Relaxed structures: Pm-3m TbZn(100) on P2/c InTaO4(010)

2 cells of TbZn(100) on 1 of InTaO4(010), with [01-1] along [100]; the film is strained by +3.1% and −3.8% in the plane and +0.6% along its normal. The learned potential PET-MAD placed the film on the substrate, for up to three pairs of terminations. DFT then relaxed up to 6 Å on each side of the interface, with the rest of the substrate held and the rest of the film rigid, and the same atoms of each slab alone.

The interface (8 In, 32 O, 8 Ta, 8 Tb and 8 Zn atoms), relaxed in r2SCAN+rVV10:
64
Lattice="4.8373 0 0 0.1197 5.1607 0 0 0 50.4" pbc="T T F"
O 3.59 0.309 7.295
O 1.304 2.278 7.295
In 4.924 3.875 7.832
Ta 2.445 1.293 8.413
O 3.54 2.853 8.932
O 1.474 4.894 8.932
O 3.467 0.305 10.081
O 1.427 2.276 10.08
Ta 2.508 3.87 10.527
In 0.03 1.29 11.333
O 3.744 3.086 11.707
O 1.271 4.654 11.707
O 3.685 0.511 13.062
O 1.212 2.07 13.062
In 0.09 3.87 13.403
Ta 2.449 1.29 14.262
O 3.526 2.906 14.674
O 1.491 4.835 14.674
O 3.466 0.326 15.855
O 1.431 2.255 15.855
Ta 2.508 3.87 16.267
In 0.03 1.29 17.127
O 3.745 3.091 17.467
O 1.272 4.65 17.467
O 3.685 0.511 18.843
O 1.212 2.07 18.843
In 0.09 3.87 19.184
Ta 2.449 1.29 20.044
O 3.526 2.906 20.456
O 1.491 4.835 20.456
O 3.466 0.326 21.636
O 1.431 2.255 21.636
Ta 2.508 3.87 22.049
In 0.03 1.29 22.908
O 3.745 3.091 23.249
O 1.272 4.65 23.249
O 3.674 0.502 24.603
O 1.222 2.077 24.607
In 0.091 3.871 24.957
Ta 2.45 1.289 25.809
O 3.57 2.874 26.251
O 1.45 4.864 26.255
O 3.485 0.301 27.371
O 1.424 2.273 27.384
Ta 2.515 3.869 27.79
In 0.032 1.284 28.703
O 3.577 3.114 29.168
O 1.473 4.633 29.179
Tb 0.1 3.869 30.828
Tb 2.457 1.282 30.863
Zn 2.521 3.866 32.634
Zn 0.042 1.289 32.676
Tb 2.461 1.288 34.414
Tb 0.102 3.869 34.416
Zn 0.042 1.288 36.126
Zn 2.521 3.869 36.126
Tb 2.461 1.288 37.909
Tb 0.102 3.869 37.909
Zn 0.044 1.293 39.687
Zn 2.522 3.873 39.687
Tb 2.46 1.283 41.488
Tb 0.101 3.863 41.488
Zn 0.044 1.284 43.121
Zn 2.523 3.864 43.121

The strained slab of Pm-3m TbZn(100) alone (8 Tb and 8 Zn atoms), relaxed in r2SCAN+rVV10:
16
Lattice="4.8373 0 0 0.1197 5.1607 0 0 0 25.6" pbc="T T F"
Tb 2.466 1.287 6.734
Tb 0.108 3.869 6.735
Zn 0.047 1.291 8.359
Zn 2.527 3.868 8.359
Tb 2.466 1.288 10.183
Tb 0.107 3.87 10.184
Zn 0.047 1.291 11.943
Zn 2.525 3.871 11.943
Tb 2.465 1.291 13.726
Tb 0.106 3.871 13.726
Zn 0.048 1.295 15.504
Zn 2.527 3.875 15.504
Tb 2.464 1.285 17.305
Tb 0.106 3.865 17.305
Zn 0.049 1.286 18.938
Zn 2.527 3.866 18.938
